Relaxed surfaces of Mg2Sn3O8 (P63mc)

Miller indices refer to the conventional cell with roughly a = 6.3 Å, c = 9.5 Å. A slab's termination, or an adsorbate's site, needn't be the most stable one. Unless it was free, the lattice is the bulk crystal's, which may come from another functional.

A (10-10) slab with OH added as an adsorbate (1 H, 8 Mg, 33 O and 12 Sn atoms, net moment 1 μB), relaxed in r2SCAN with the first 27 atoms held:
54
Lattice="6.2451 0 0 0 9.3292 0 0 0 25.1368" pbc="T T F"
O 0 5.438 5.645
O 3.123 5.117 6.001
Sn 1.513 6.079 6.766
Sn 4.732 6.079 6.766
O 1.711 2.136 6.959
O 4.534 2.136 6.959
Mg 3.123 3.485 7.577
O 0 7.227 7.585
O 3.123 7.258 7.568
Sn 0 1.562 7.719
Mg 3.123 0.834 7.83
O 1.706 4.939 8.455
O 4.539 4.939 8.455
O 1.363 0.268 8.79
O 4.882 0.268 8.79
O 3.123 2.321 9.471
Mg 0 4.595 9.512
Sn 3.123 6.215 9.454
Mg 0 8.165 9.475
O 0 2.591 9.598
O 1.525 7.087 10.346
O 4.72 7.087 10.346
Sn 1.572 1.434 10.495
Sn 4.673 1.434 10.495
O 0 0.267 11.187
O 3.123 5.083 11.2
O 3.123 0.418 11.436
O 6.186 4.963 11.502
Sn 1.571 6.108 12.134
Sn 4.629 6.182 12.173
O 1.543 2.433 12.252
O 4.72 2.426 12.266
Mg 0.015 3.457 13.076
O 3.071 7.132 13.059
O 0.012 7.271 13.097
Mg 0.052 0.005 13.177
Sn 3.126 1.517 13.179
O 1.341 4.902 13.815
O 4.776 5.081 13.985
O 4.554 0.214 14.204
O 1.735 0.367 14.258
O 3.273 2.701 14.839
O 6.241 2.582 14.885
Sn 0.11 6.177 14.902
Mg 3.012 8.128 14.892
Mg 2.918 4.876 15.165
O 4.549 6.611 15.687
O 1.776 6.719 15.72
Sn 4.808 1.472 15.823
Sn 1.61 1.812 15.97
O 3.174 0.727 16.676
O 2.023 3.753 16.699
O 0.086 1.008 16.997
H 1.636 4.045 17.528

A (10-10) slab with OH added as an adsorbate (1 H, 8 Mg, 33 O and 12 Sn atoms, net moment 1 μB), relaxed in r2SCAN with the first 27 atoms held:
54
Lattice="6.2451 0 0 0 9.3292 0 0 0 25.1368" pbc="T T F"
O 0 5.438 5.645
O 3.123 5.117 6.001
Sn 1.513 6.079 6.766
Sn 4.732 6.079 6.766
O 1.711 2.136 6.959
O 4.534 2.136 6.959
Mg 3.123 3.485 7.577
O 0 7.227 7.585
O 3.123 7.258 7.568
Sn 0 1.562 7.719
Mg 3.123 0.834 7.83
O 1.706 4.939 8.455
O 4.539 4.939 8.455
O 1.363 0.268 8.79
O 4.882 0.268 8.79
O 3.123 2.321 9.471
Mg 0 4.595 9.512
Sn 3.123 6.215 9.454
Mg 0 8.165 9.475
O 0 2.591 9.598
O 1.525 7.087 10.346
O 4.72 7.087 10.346
Sn 1.572 1.434 10.495
Sn 4.673 1.434 10.495
O 0 0.267 11.187
O 3.123 5.083 11.2
O 3.123 0.418 11.436
O 0 4.941 11.448
Sn 1.571 6.108 12.14
Sn 4.675 6.108 12.14
O 1.518 2.415 12.286
O 4.726 2.416 12.285
O 3.123 7.021 13.147
O 0 7.279 13.05
Sn 3.123 1.532 13.173
Mg 0 3.513 13.152
Mg 0.001 9.309 13.171
O 1.37 4.942 13.83
O 4.876 4.942 13.83
O 1.695 0.366 14.263
O 4.552 0.366 14.262
Mg 3.123 5.453 14.84
O 3.123 2.632 14.927
Sn 0 6.219 14.916
Mg 3.123 8.121 14.944
O 0.001 2.703 15.118
O 1.716 6.781 15.677
O 4.53 6.781 15.677
Sn 1.535 1.601 15.955
Sn 4.712 1.6 15.954
O 3.125 0.127 16.511
O 0.001 0.891 17.034
O 3.123 2.616 17.129
H 3.127 9.126 17.418

A (10-10) slab with OH added as an adsorbate (1 H, 8 Mg, 33 O and 12 Sn atoms, net moment 1 μB), relaxed in r2SCAN with the first 27 atoms held:
54
Lattice="6.2451 0 0 0 9.3292 0 0 0 25.1368" pbc="T T F"
O 0 5.438 5.645
O 3.123 5.117 6.001
Sn 1.513 6.079 6.766
Sn 4.732 6.079 6.766
O 1.711 2.136 6.959
O 4.534 2.136 6.959
Mg 3.123 3.485 7.577
O 0 7.227 7.585
O 3.123 7.258 7.568
Sn 0 1.562 7.719
Mg 3.123 0.834 7.83
O 1.706 4.939 8.455
O 4.539 4.939 8.455
O 1.363 0.268 8.79
O 4.882 0.268 8.79
O 3.123 2.321 9.471
Mg 0 4.595 9.512
Sn 3.123 6.215 9.454
Mg 0 8.165 9.475
O 0 2.591 9.598
O 1.525 7.087 10.346
O 4.72 7.087 10.346
Sn 1.572 1.434 10.495
Sn 4.673 1.434 10.495
O 0 0.267 11.187
O 3.123 5.083 11.2
O 3.123 0.418 11.436
O 6.208 4.958 11.497
Sn 1.593 6.123 12.132
Sn 4.656 6.161 12.169
O 1.52 2.406 12.258
O 4.705 2.436 12.278
Mg 0.032 3.465 13.09
O 3.117 7.132 13.056
O 0.03 7.273 13.087
Mg 6.158 0.003 13.181
Sn 3.105 1.509 13.183
O 1.4 4.906 13.802
O 4.848 5.095 13.997
O 1.639 0.224 14.219
O 4.46 0.355 14.277
O 2.927 2.7 14.831
O 6.195 2.617 14.918
Sn 0.21 6.184 14.891
Mg 3.116 8.107 14.885
Mg 3.132 4.831 15.146
O 4.698 6.808 15.643
Sn 1.375 1.472 15.838
O 1.905 6.614 15.75
Sn 4.573 1.844 15.992
O 3.011 0.775 16.715
O 4.101 3.78 16.709
O 6.09 1.009 17.003
H 4.455 4.083 17.548

A (10-10) slab (8 Mg, 32 O and 12 Sn atoms), relaxed in HSE06+D4 with the first 27 atoms held:
52
Lattice="6.2451 0 0 0 9.3292 0 0 0 25.1368" pbc="T T F"
O 0 5.438 5.645
O 3.123 5.117 6.001
Sn 1.513 6.079 6.766
Sn 4.732 6.079 6.766
O 1.711 2.136 6.959
O 4.534 2.136 6.959
Mg 3.123 3.485 7.577
O 0 7.227 7.585
O 3.123 7.258 7.568
Sn 0 1.562 7.719
Mg 3.123 0.834 7.83
O 1.706 4.939 8.455
O 4.539 4.939 8.455
O 1.363 0.268 8.79
O 4.882 0.268 8.79
O 3.123 2.321 9.471
Mg 0 4.595 9.512
Sn 3.123 6.215 9.454
Mg 0 8.165 9.475
O 0 2.591 9.598
O 1.525 7.087 10.346
O 4.72 7.087 10.346
Sn 1.572 1.434 10.495
Sn 4.673 1.434 10.495
O 0 0.267 11.187
O 3.123 5.083 11.2
O 3.123 0.418 11.436
O 0 4.939 11.435
Sn 1.572 6.093 12.123
Sn 4.674 6.093 12.123
O 1.533 2.43 12.267
O 4.712 2.43 12.267
O 0 7.248 13.01
Mg 0 3.503 13.135
O 3.123 6.976 13.135
Mg 0 9.242 13.102
Sn 3.123 1.559 13.153
O 1.357 4.942 13.822
O 4.888 4.942 13.822
O 1.705 0.278 14.137
O 4.54 0.278 14.137
Mg 3.123 5.529 14.76
Sn 0 6.238 14.874
O 0 2.55 14.998
O 3.123 2.578 15.021
Mg 3.123 8.157 15.018
O 1.704 6.814 15.628
O 4.542 6.814 15.628
Sn 1.511 1.411 15.811
Sn 4.734 1.411 15.811
O 3.123 0.463 16.57
O 0 0.799 16.935

A (10-10) slab with H added as an adsorbate (1 H, 8 Mg, 32 O and 12 Sn atoms, net moment 0.3 μB), relaxed in r2SCAN with the first 37 atoms held:
53
Lattice="6.2451 0 0 0 9.3292 0 0 0 25.1368" pbc="T T F"
O 0 5.438 5.645
O 3.123 5.117 6.001
Sn 1.513 6.079 6.766
Sn 4.732 6.079 6.766
O 1.711 2.136 6.959
O 4.534 2.136 6.959
Mg 3.123 3.485 7.577
O 0 7.227 7.585
O 3.123 7.258 7.568
Sn 0 1.562 7.719
Mg 3.123 0.834 7.83
O 1.706 4.939 8.455
O 4.539 4.939 8.455
O 1.363 0.268 8.79
O 4.882 0.268 8.79
O 3.123 2.321 9.471
Mg 0 4.595 9.512
Sn 3.123 6.215 9.454
Mg 0 8.165 9.475
O 0 2.591 9.598
O 1.525 7.087 10.346
O 4.72 7.087 10.346
Sn 1.572 1.434 10.495
Sn 4.673 1.434 10.495
O 0 0.267 11.187
O 3.123 5.083 11.2
O 3.123 0.418 11.436
O 0 4.932 11.45
Sn 1.572 6.098 12.142
Sn 4.673 6.098 12.142
O 1.525 2.422 12.291
O 4.72 2.422 12.291
O 0 7.256 13.039
Mg 0 9.259 13.125
Sn 3.123 1.55 13.182
Mg 0 3.501 13.162
O 3.123 6.986 13.166
O 4.899 4.863 13.768
O 1.348 5.05 14.033
O 4.542 0.248 14.167
O 1.721 0.312 14.156
Mg 3.225 4.883 14.814
Sn 6.071 6.195 14.903
O 3.153 2.695 15.029
Mg 3.107 8.09 14.962
O 6.241 2.6 15.135
O 4.294 6.517 15.698
O 1.268 7.253 15.846
Sn 1.544 1.441 15.892
Sn 4.765 1.358 15.895
H 0.863 7.922 16.44
O 3.136 0.364 16.563
O 0.059 0.424 16.78

A (10-10) slab with H added as an adsorbate (1 H, 8 Mg, 32 O and 12 Sn atoms, net moment 1 μB), relaxed in r2SCAN with the first 37 atoms held:
53
Lattice="6.2451 0 0 0 9.3292 0 0 0 25.1368" pbc="T T F"
O 0 5.438 5.645
O 3.123 5.117 6.001
Sn 1.513 6.079 6.766
Sn 4.732 6.079 6.766
O 1.711 2.136 6.959
O 4.534 2.136 6.959
Mg 3.123 3.485 7.577
O 0 7.227 7.585
O 3.123 7.258 7.568
Sn 0 1.562 7.719
Mg 3.123 0.834 7.83
O 1.706 4.939 8.455
O 4.539 4.939 8.455
O 1.363 0.268 8.79
O 4.882 0.268 8.79
O 3.123 2.321 9.471
Mg 0 4.595 9.512
Sn 3.123 6.215 9.454
Mg 0 8.165 9.475
O 0 2.591 9.598
O 1.525 7.087 10.346
O 4.72 7.087 10.346
Sn 1.572 1.434 10.495
Sn 4.673 1.434 10.495
O 0 0.267 11.187
O 3.123 5.083 11.2
O 3.123 0.418 11.436
O 0 4.932 11.45
Sn 1.572 6.098 12.142
Sn 4.673 6.098 12.142
O 1.525 2.422 12.291
O 4.72 2.422 12.291
O 0 7.256 13.039
Mg 0 9.259 13.125
Sn 3.123 1.55 13.182
Mg 0 3.501 13.162
O 3.123 6.986 13.166
O 1.371 4.931 13.845
O 4.879 4.94 13.84
O 4.532 0.225 14.125
O 1.716 0.363 14.289
Mg 3.125 5.484 14.823
Sn 6.237 6.22 14.921
Mg 3.076 8.134 14.94
O 6.244 2.59 15.005
O 3.266 2.538 15.077
O 1.707 6.786 15.684
O 4.522 6.791 15.685
Sn 4.815 1.382 15.763
Sn 1.515 1.617 16.029
O 3.264 0.177 16.586
O 6.188 0.677 16.958
H 3.432 9.082 17.437

A (10-10) slab with H added as an adsorbate (1 H, 8 Mg, 32 O and 12 Sn atoms, net moment 1 μB), relaxed in HSE06+D4 with the first 37 atoms held:
53
Lattice="6.2451 0 0 0 9.3292 0 0 0 25.1368" pbc="T T F"
O 0 5.438 5.645
O 3.123 5.117 6.001
Sn 1.513 6.079 6.766
Sn 4.732 6.079 6.766
O 1.711 2.136 6.959
O 4.534 2.136 6.959
Mg 3.123 3.485 7.577
O 0 7.227 7.585
O 3.123 7.258 7.568
Sn 0 1.562 7.719
Mg 3.123 0.834 7.83
O 1.706 4.939 8.455
O 4.539 4.939 8.455
O 1.363 0.268 8.79
O 4.882 0.268 8.79
O 3.123 2.321 9.471
Mg 0 4.595 9.512
Sn 3.123 6.215 9.454
Mg 0 8.165 9.475
O 0 2.591 9.598
O 1.525 7.087 10.346
O 4.72 7.087 10.346
Sn 1.572 1.434 10.495
Sn 4.673 1.434 10.495
O 0 0.267 11.187
O 3.123 5.083 11.2
O 3.123 0.418 11.436
O 0 4.932 11.45
Sn 1.572 6.098 12.142
Sn 4.673 6.098 12.142
O 1.525 2.422 12.291
O 4.72 2.422 12.291
O 0 7.256 13.039
Mg 0 9.259 13.125
Sn 3.123 1.55 13.182
Mg 0 3.501 13.162
O 3.123 6.986 13.166
O 4.921 4.881 13.74
O 1.351 5.062 14.031
O 4.531 0.194 14.065
O 1.726 0.373 14.176
Mg 3.255 4.837 14.786
O 3.273 2.693 14.942
Sn 6.072 6.212 14.881
Mg 3.069 8.103 14.954
O 6.194 2.568 15.078
O 4.301 6.481 15.666
Sn 4.81 1.278 15.754
O 1.219 7.293 15.807
Sn 1.58 1.519 16.003
H 0.785 8.04 16.292
O 3.229 0.332 16.476
O 0.061 0.32 16.629

A (10-10) slab with H added as an adsorbate (1 H, 8 Mg, 32 O and 12 Sn atoms, net moment 1 μB), relaxed in HSE06+D4 with the first 37 atoms held:
53
Lattice="6.2451 0 0 0 9.3292 0 0 0 25.1368" pbc="T T F"
O 0 5.438 5.645
O 3.123 5.117 6.001
Sn 1.513 6.079 6.766
Sn 4.732 6.079 6.766
O 1.711 2.136 6.959
O 4.534 2.136 6.959
Mg 3.123 3.485 7.577
O 0 7.227 7.585
O 3.123 7.258 7.568
Sn 0 1.562 7.719
Mg 3.123 0.834 7.83
O 1.706 4.939 8.455
O 4.539 4.939 8.455
O 1.363 0.268 8.79
O 4.882 0.268 8.79
O 3.123 2.321 9.471
Mg 0 4.595 9.512
Sn 3.123 6.215 9.454
Mg 0 8.165 9.475
O 0 2.591 9.598
O 1.525 7.087 10.346
O 4.72 7.087 10.346
Sn 1.572 1.434 10.495
Sn 4.673 1.434 10.495
O 0 0.267 11.187
O 3.123 5.083 11.2
O 3.123 0.418 11.436
O 0 4.932 11.45
Sn 1.572 6.098 12.142
Sn 4.673 6.098 12.142
O 1.525 2.422 12.291
O 4.72 2.422 12.291
O 0 7.256 13.039
Mg 0 9.259 13.125
Sn 3.123 1.55 13.182
Mg 0 3.501 13.162
O 3.123 6.986 13.166
O 1.368 4.944 13.839
O 4.884 4.953 13.832
O 4.53 0.219 14.103
O 1.71 0.366 14.273
Mg 3.128 5.515 14.8
Sn 6.237 6.235 14.901
Mg 3.071 8.142 14.922
O 6.237 2.574 14.985
O 3.27 2.513 15.06
Sn 4.813 1.366 15.729
O 1.701 6.796 15.657
O 4.531 6.804 15.659
Sn 1.505 1.61 16
O 3.267 0.182 16.561
O 6.183 0.68 16.92
H 3.427 9.067 17.401

A (10-10) slab (8 Mg, 32 O and 12 Sn atoms), relaxed in HSE06+D4 with the first 37 atoms held:
52
Lattice="6.2451 0 0 0 9.3292 0 0 0 25.1368" pbc="T T F"
O 0 5.438 5.645
O 3.123 5.117 6.001
Sn 1.513 6.079 6.766
Sn 4.732 6.079 6.766
O 1.711 2.136 6.959
O 4.534 2.136 6.959
Mg 3.123 3.485 7.577
O 0 7.227 7.585
O 3.123 7.258 7.568
Sn 0 1.562 7.719
Mg 3.123 0.834 7.83
O 1.706 4.939 8.455
O 4.539 4.939 8.455
O 1.363 0.268 8.79
O 4.882 0.268 8.79
O 3.123 2.321 9.471
Mg 0 4.595 9.512
Sn 3.123 6.215 9.454
Mg 0 8.165 9.475
O 0 2.591 9.598
O 1.525 7.087 10.346
O 4.72 7.087 10.346
Sn 1.572 1.434 10.495
Sn 4.673 1.434 10.495
O 0 0.267 11.187
O 3.123 5.083 11.2
O 3.123 0.418 11.436
O 0 4.932 11.45
Sn 1.572 6.098 12.142
Sn 4.673 6.098 12.142
O 1.525 2.422 12.291
O 4.72 2.422 12.291
O 0 7.256 13.039
Mg 0 9.259 13.125
Sn 3.123 1.55 13.182
Mg 0 3.501 13.162
O 3.123 6.986 13.166
O 1.358 4.944 13.838
O 4.887 4.944 13.838
O 1.706 0.275 14.164
O 4.539 0.275 14.164
Mg 3.123 5.523 14.783
Sn 0 6.238 14.896
O 0 2.549 15.03
Mg 3.123 8.15 15.046
O 3.123 2.574 15.05
O 1.704 6.807 15.654
O 4.541 6.807 15.654
Sn 1.511 1.406 15.84
Sn 4.734 1.406 15.84
O 3.123 0.457 16.598
O 0 0.787 16.957
